Relaxed structures from a DFT study of an O vacancy near the interface of amorphous Al2O3 on amorphous InGa3Zn2O8

They can include metastable forms and reference structures, such as a clean host or a free molecule. Learned potentials proposed many of the starting structures, and made any amorphous part.

A periodic cell (Al104Ga60In20O315Zn40), relaxed in HSE06:
539
Lattice="11 11 0 -11 11 0 0 0 25.3497" pbc="T T T"
Ga -2.628 3.88 0.179
O -3.142 9.344 0.223
O 7.865 9.377 0.216
Ga -2.611 14.952 0.199
O 0.279 9.874 0.259
O 0.289 20.888 0.273
In 2.562 3.872 0.395
In 2.542 14.915 0.418
O -5.399 7.193 0.69
O 5.607 7.194 0.692
Zn -3.48 11.292 0.704
Zn 7.541 11.32 0.723
Zn -7.417 11.642 0.688
Zn 3.595 11.674 0.672
Ga -1.419 9.069 0.912
Ga -1.413 20.091 0.906
Ga 3.453 7.322 0.981
Ga -5.45 16.243 0.952
Ga 5.567 16.265 0.992
Ga 3.476 18.345 1.036
O -2.068 5.431 1.137
O 3.691 5.453 1.106
O -2.04 16.502 1.133
In -0.035 6.156 1.25
O 1.513 7.681 1.181
O -5.242 14.179 1.184
O 5.818 14.214 1.21
O 3.707 16.465 1.16
In -0.009 17.201 1.221
O 1.532 18.716 1.186
O -1.935 2.783 1.506
Zn 0.016 2.847 1.615
O -2.006 13.868 1.565
Zn -0.063 13.862 1.633
O 0.382 0.96 1.716
O 3.287 10.101 1.736
O 0.34 11.973 1.711
O -8.058 13.28 1.697
O 2.999 13.302 1.665
O -7.693 10.083 1.78
Zn -9.548 9.674 1.895
Zn 1.441 9.669 1.87
O -2.035 10.523 2.125
O 8.993 10.533 2.152
O -4.734 11.35 2.216
O -1.136 7.778 2.312
O 6.326 11.39 2.253
O 0.754 15.473 2.288
O -1.123 18.817 2.301
O 0.692 4.459 2.406
Ga -4.976 13.106 2.608
Ga 6.096 13.145 2.635
Zn -2.754 6.408 2.7
Zn -2.686 17.456 2.739
O -4.996 5.575 2.848
O 3.924 7.794 2.761
O -5.029 16.518 2.79
O -7.059 7.79 2.854
Zn -2.153 3.665 3.146
O 7.23 8.008 3.086
Ga -0.721 11.369 3.104
Ga 10.327 11.366 3.116
O -3.748 7.977 3.201
Zn -2.329 14.726 3.215
Ga 5.607 7.29 3.364
Ga 3.858 9.853 3.445
Ga 2.863 13.019 3.446
Ga -7.158 9.82 3.511
In -3.737 9.997 3.477
In 7.312 9.998 3.513
Ga -8.181 12.994 3.49
Ga -5.393 7.33 3.554
O 0.366 9.822 3.567
O 0.413 20.848 3.604
O -3.713 13.502 3.878
O -6.367 13.556 3.859
O 4.69 13.593 3.862
O 7.378 13.557 3.896
Zn -6.263 15.598 3.905
Zn 4.748 15.63 3.908
O 0.915 17.744 3.854
O 0.892 6.702 3.982
Ga -0.327 8.071 3.962
Ga 1.238 15.829 4.02
Ga -0.308 19.11 3.95
Ga 1.21 4.782 4.147
O 2.915 11.356 4.131
O -2.139 5.229 4.176
O -8.098 11.33 4.173
O -1.002 12.825 4.236
O -0.938 1.815 4.272
Zn 2.77 7.105 4.282
O -2.319 16.274 4.265
O -5.585 9.614 4.438
O 5.422 9.684 4.383
Zn 2.735 18.132 4.407
O 1.753 13.942 4.527
O 3.047 5.178 4.622
O 3.062 16.208 4.594
O 1.739 2.883 4.663
O -2.385 10.686 4.914
O 2.934 8.898 5.001
O 8.65 10.686 4.98
O -8.058 8.905 5.116
Zn 1.599 10.347 5.071
Ga -2.717 12.535 5.131
Ga 8.332 12.527 5.128
O 5.114 7.173 5.183
Zn -9.4 10.383 5.19
O -5.851 7.148 5.381
Ga -5.559 13.477 5.564
Ga 5.488 13.496 5.566
O -5.108 15.268 5.63
O -1.041 19.065 5.588
O -0.981 8.052 5.651
O 6.004 15.285 5.652
O 0.461 15.701 5.732
Zn -0.312 13.898 5.797
Zn -0.16 2.711 5.934
O 0.486 4.607 5.911
O -4.42 12.108 5.946
In -3.012 4.829 5.988
Ga 4.567 8.816 5.964
O 6.639 12.149 5.976
Ga -6.453 8.79 6.116
In -3.183 16.002 6.162
O -2.284 13.868 6.42
In 2.382 14.864 6.433
O -2.195 2.8 6.486
Zn 4.799 5.817 6.487
Zn -0.277 17.398 6.501
In 2.411 3.804 6.603
Zn -0.241 6.34 6.582
In -1.853 9.634 6.676
O 0.589 10.339 6.658
O 4.072 13.499 6.727
Zn 4.94 16.703 6.654
O 0.55 21.367 6.74
In 9.265 9.688 6.789
O -6.947 13.426 6.784
O 4.532 10.448 6.942
O -6.46 10.387 7.117
O 1.379 18.16 7.227
O -3.868 9.215 7.27
O 7.222 9.321 7.324
Ga -4.691 10.854 7.272
Ga 6.281 10.874 7.289
O -1.919 5.792 7.352
O 0.96 13.444 7.355
O -1.768 16.67 7.418
O 1.261 7.138 7.514
O 3.447 16.082 7.638
O 1.071 2.32 7.7
O 3.463 5.174 7.678
Zn 1.601 11.608 7.739
O -4.651 17.02 7.67
O 4.274 8.085 7.798
Ga 0.863 8.841 7.775
Ga 0.906 19.793 7.757
O -6.734 8.038 8.014
O -2.059 11.331 7.986
O -4.732 5.843 8.056
Zn -9.366 11.48 8.167
O 9.265 11.345 8.291
Ga 4.507 13.055 8.443
In -2.813 13.286 8.428
O -0.82 19.658 8.407
Ga -6.458 13.013 8.501
In 8.213 13.186 8.478
Zn 2.768 17.65 8.503
O -0.856 9.038 8.568
O -4.744 12.238 8.581
O 6.21 12.279 8.577
Zn 2.887 6.769 8.658
Ga 3.922 9.843 8.659
In -4.721 7.843 8.773
In 6.266 7.895 8.785
O 2.092 9.649 8.832
O -8.951 9.676 8.845
Ga -7.106 9.839 8.897
O 3.249 11.837 8.895
Ga 0.429 13.724 9.134
Ga -5.308 15.912 9.088
Zn -2.08 5.232 9.163
O -7.554 11.766 9.216
O -3.702 15.025 9.179
Zn -2.087 16.206 9.237
O -1.205 3.328 9.403
Ga 0.488 2.714 9.479
O -1.249 14.256 9.494
Ga 5.788 15.796 9.512
O -3.601 3.887 9.594
O 5.53 9.791 9.607
Ga -1.255 10.876 9.649
O 0.352 11.871 9.624
O -6.402 14.471 9.595
O 4.569 14.361 9.745
O -5.38 9.699 9.771
O 1.653 14.908 9.772
O -3.099 7.366 9.949
O 5.008 6.393 9.981
Ga -1.381 7.954 10.002
O -3.149 18.314 9.981
Ga -1.446 18.985 9.968
O 1.704 3.92 10.128
Ga 9.691 11.132 10.114
O -0.705 6.282 10.167
Zn 2.014 11.136 10.368
Zn -4.41 11.391 10.373
O -0.854 17.294 10.4
O 2.338 17.72 10.425
O 0.338 1.079 10.468
Zn 6.313 11.336 10.537
O -2.577 12.02 10.475
O -5.686 6.175 10.624
O 2.235 7.047 10.595
O 8.173 12.169 10.568
Ga 3.06 14.336 10.828
Ga 3.304 3.304 11.005
O -1.112 9.51 11.04
O -1.215 20.525 11.011
In 0.917 5.538 11.141
In 0.822 16.412 11.136
O -7.648 9.94 11.325
O 3.044 9.867 11.326
In -2.309 3.086 11.394
Zn -7.521 11.91 11.365
O 2.472 12.763 11.57
In -1.777 13.594 11.649
Ga 3.767 17.468 11.569
Zn -3.648 6.67 11.742
Ga 4.566 6.448 11.777
Zn -5.806 9.558 11.798
Zn -3.009 17.36 11.813
Ga 2.3 8.352 11.926
O -5.482 11.734 11.948
O 5.325 12.103 12.035
O 0.045 14.543 11.974
O -0.367 3.192 12.123
O 3.649 4.817 12.053
O 3.243 15.683 12.088
O -2.954 4.915 12.191
O -2.703 15.45 12.189
O -4.968 8 12.371
Ga 0.506 1.396 12.486
O 6.201 6.904 12.464
Ga -8.786 9.177 12.518
Zn 3.744 11.172 12.572
Ga -1.041 9.142 12.88
O 9.981 11.454 12.949
O -0.637 12.109 12.863
Ga 1.134 12.573 12.878
O 3.618 7.56 12.975
O 0.69 8.253 12.956
O 3.325 18.641 12.979
O -2.441 18.986 13.003
Ga -1.157 20.393 12.97
O -2.394 7.905 13.096
O 0.57 19.433 13.052
O 0.577 5.505 13.169
O 0.576 16.685 13.237
O -9.285 10.829 13.324
Ga -4.737 12.595 13.411
Ga 6.159 13.005 13.368
O 7.954 13.389 13.375
Ga 6.796 8.277 13.573
O 2.029 11.081 13.554
O -2.903 13.044 13.649
O -4.949 14.463 13.566
O 5.891 14.808 13.656
Zn -6.722 15.123 13.709
Al 0.057 15.084 13.677
O 1.188 2.479 13.841
Al 0.055 3.908 13.777
Al -3.234 4.233 13.8
Ga -3.998 8.52 13.829
O 6.503 10.058 13.777
Al -3.176 14.997 13.833
Zn 4.043 15.243 13.756
O -4.242 10.329 13.969
O 1.295 13.902 14.109
Al 0.693 6.938 14.186
Al 0.679 18.087 14.232
O -1.206 10.054 14.47
O -1.527 4.108 14.615
Ga -1.507 11.962 14.624
O -1.431 15.036 14.627
O -3.537 5.687 14.826
Al -7.291 7.536 14.821
Al 3.776 7.499 14.824
O 9.644 9.897 14.784
Ga 9.463 11.757 14.754
O -3.506 16.521 14.817
O 4.257 5.686 14.99
O -7.613 9.356 15.019
O 4.229 16.796 14.994
O 2.12 6.738 15.129
O 5.829 7.612 15.123
O -5.156 7.705 15.147
O 3.419 9.307 15.106
Al -9.034 10.482 15.056
O 5.463 12.433 15.055
Al 2.076 10.494 15.193
O -5.427 12.39 15.191
O 2.074 17.795 15.228
O -0.601 7.269 15.315
Al 6.384 10.891 15.287
O 3.315 3.38 15.375
O -0.615 18.185 15.389
O 3.294 14.51 15.522
Al 1.506 2.469 15.64
O 0.892 4.224 15.599
Al -4.428 10.979 15.562
Al 2.566 5.078 15.739
Al -5.128 5.87 15.662
Al -2.167 6.487 15.68
Al -5.102 16.801 15.658
Al -2.186 17.413 15.71
O -0.494 1.905 15.872
O 7.939 11.524 15.863
O -0.408 12.927 15.935
Al 1.473 13.549 15.878
Al 2.537 16.175 15.902
Al -0.962 8.998 15.952
O -8.692 11.93 15.953
O -2.672 8.223 16.072
O 0.745 9.671 16.066
O -2.794 11.385 16.059
O 2.344 12.005 16.055
Al -6.187 13.716 16.143
Al -0.963 19.84 16.131
O 0.794 20.569 16.055
Al 4.796 13.761 16.154
O 0.872 15.307 16.177
O -2.673 19.083 16.184
Al -1.234 3.559 16.357
Al -1.104 14.589 16.427
O 5.781 9.8 16.522
O -5.154 15.122 16.481
O 5.836 15.183 16.48
O -5.209 9.821 16.589
Al -6.887 9.406 16.666
Al -4.331 8.236 16.789
Al 6.659 8.204 16.752
Al 4.118 9.335 16.753
O -1.975 5.214 16.937
O -6.965 7.695 16.944
O -2.882 2.915 17.01
O 4.049 7.611 16.955
O -2.828 13.899 16.99
O -1.956 16.181 16.975
O -4.295 6.408 17.237
O -4.31 17.346 17.229
Al -3.656 4.481 17.377
Al -3.633 15.437 17.379
O 2.597 5.268 17.497
Al 7.996 12.243 17.486
O -7.992 10.243 17.632
O 2.964 10.216 17.623
Al -2.885 12.271 17.58
O -6.627 12.974 17.646
O 2.709 16.357 17.635
O 1.623 2.569 17.675
O 4.417 12.974 17.651
Al 1.224 9.635 17.794
O 1.651 13.55 17.833
Al 1.291 20.63 17.761
Al 2.788 12.048 17.917
Al -8.232 12.056 17.871
O -0.571 3.491 18.13
Al 2.905 6.923 18.097
O -0.715 9.128 18.115
O -0.734 20.097 18.082
O 1.484 7.955 18.22
Al 1.259 15.372 18.239
Al 2.963 18.018 18.166
Al 1.281 4.314 18.328
O -4.365 11.653 18.331
O -0.589 14.477 18.253
O 1.5 18.986 18.296
O 6.613 11.607 18.353
O 9.453 11.816 18.409
Al 0.022 1.808 18.45
O 6.92 8.532 18.485
O -4.02 8.561 18.503
O -10.008 11.217 18.535
O 0.226 5.729 18.581
O 0.997 11.209 18.618
O -1.51 11.86 18.581
Al 0.055 12.829 18.591
O 0.207 16.761 18.6
Al -1.441 5.074 18.933
Al -3.647 6.848 18.973
Al -0.15 7.441 18.951
Al -1.44 16.071 18.973
Al -3.661 17.83 18.951
Al -0.158 18.445 18.995
O -3.402 4.807 19.099
O -1.898 6.872 19.09
O -3.405 15.787 19.109
O -1.918 17.876 19.131
Al -5.785 12.576 19.199
Al 5.234 12.561 19.207
Al 9.559 10.268 19.308
Al 6.463 10.047 19.425
Al -4.522 10.082 19.41
Al -1.425 10.26 19.364
O -6.176 9.364 19.647
O 4.785 9.361 19.616
O -7.52 11.958 19.649
O 3.55 6.76 19.713
O 3.512 11.945 19.655
O 3.59 17.826 19.781
O 2 4.229 20.032
O 1.973 15.275 20.035
O 6.051 6.446 20.117
O -4.93 6.457 20.133
O -4.951 13.917 20.133
O 6.067 13.911 20.132
O 0.576 1.917 20.177
O -2.929 10.124 20.238
O 8.079 10.119 20.208
O 0.591 12.89 20.301
Al -9.907 11.172 20.435
Al 1.085 11.145 20.504
Al -4.759 15.705 20.532
Al 6.237 15.704 20.534
Al 4.99 7.84 20.6
O 2.212 9.745 20.603
O -8.797 9.762 20.575
O -5.202 11.477 20.61
O 5.799 11.461 20.636
O -1.115 4.69 20.655
O 0.286 7.495 20.667
Al -5.991 7.853 20.653
Al -7.121 10.491 20.656
Al 3.886 10.489 20.67
O -1.117 15.705 20.694
O 0.276 18.514 20.707
O -0.448 21.336 20.73
Al 3.041 5.487 20.796
O -0.45 10.3 20.794
Al 3.04 16.503 20.79
Al 1.405 3.023 21.214
Al 1.429 14.07 21.223
O 4.46 4.598 21.386
O 4.457 15.592 21.378
Al 0.138 5.822 21.515
Al 1.821 8.143 21.524
O 6.343 8.658 21.522
Al -4.335 12.817 21.476
Al 6.663 12.817 21.482
Al 0.155 16.826 21.544
Al 1.834 19.164 21.528
O -4.644 8.626 21.593
O 1.895 6.235 21.898
O -7.313 8.229 21.891
O 3.687 8.163 21.86
Al -3.282 9.589 21.893
Al 7.719 9.596 21.868
O 1.916 17.27 21.908
O -3.718 4.867 22.034
O -2.663 13.348 21.974
O 8.344 13.341 21.961
O -3.725 15.878 22.042
Al -2.033 4.206 22.126
Al -2.042 15.216 22.143
O -9.905 11.439 22.234
O -8.222 13.446 22.234
O 2.78 13.441 22.246
O 1.105 11.369 22.303
O 0.522 3.978 22.37
O 0.551 15.015 22.389
O -6.989 10.945 22.463
O 4.009 10.931 22.485
Al -0.276 10.158 22.606
Al -6.774 14.377 22.643
Al -0.268 21.186 22.556
O -1.126 6.023 22.749
O -1.809 9.049 22.727
Al 4.221 14.386 22.655
O -1.796 20.065 22.689
O -3.804 11.107 22.842
O 7.208 11.107 22.844
O -5.289 13.44 22.841
O 5.708 13.447 22.845
O -1.115 17.036 22.777
O 0.904 8.793 23.035
Al -8.429 11.819 23.021
Al 2.575 11.821 23.045
O 0.931 19.858 23.033
Al -4.345 5.762 23.438
O -5.905 6.406 23.393
O 5.098 6.404 23.419
Al -4.336 16.778 23.445
Al -1.666 7.458 23.539
Al -6.711 7.913 23.488
Al 4.293 7.913 23.471
Al -5.536 10.81 23.507
Al 5.476 10.822 23.515
Al -2.473 12.363 23.463
Al 8.539 12.365 23.455
Al -1.656 18.486 23.53
O -1.651 3.743 23.911
O -0.975 11.469 23.874
O 10.042 11.472 23.854
O -1.657 14.762 23.926
Al 0.113 3.942 24.046
O -3.337 7.103 24.027
O -3.333 18.135 24.015
O -5.536 9.15 24.127
O 5.47 9.15 24.11
Al 0.113 14.971 24.054
O -6.885 14.468 24.401
O 4.111 14.482 24.417
O 2.966 8.015 24.632
O -8.019 8.02 24.66
O -8.828 11.513 24.674
O 2.165 11.544 24.698
O -4.303 4.585 24.823
Al 1.129 8.361 24.778
Al -5.235 13.571 24.764
Al 5.765 13.608 24.77
O -4.287 15.603 24.837
Al 1.153 19.397 24.776
O -5.832 11.846 24.906
O 5.196 11.863 24.916
O -3.425 12.896 24.864
O 7.586 12.919 24.855
O 0.613 2.563 25.028
O 0.967 5.11 25.038
O -0.657 7.675 24.986
Al -4.352 8.188 25.035
Al 6.654 8.204 25.045
O 0.579 13.589 25.047
O 0.986 16.155 25.001
O -0.641 18.714 24.97
Al 0.462 0.725 25.198
Al 0.448 11.744 25.202
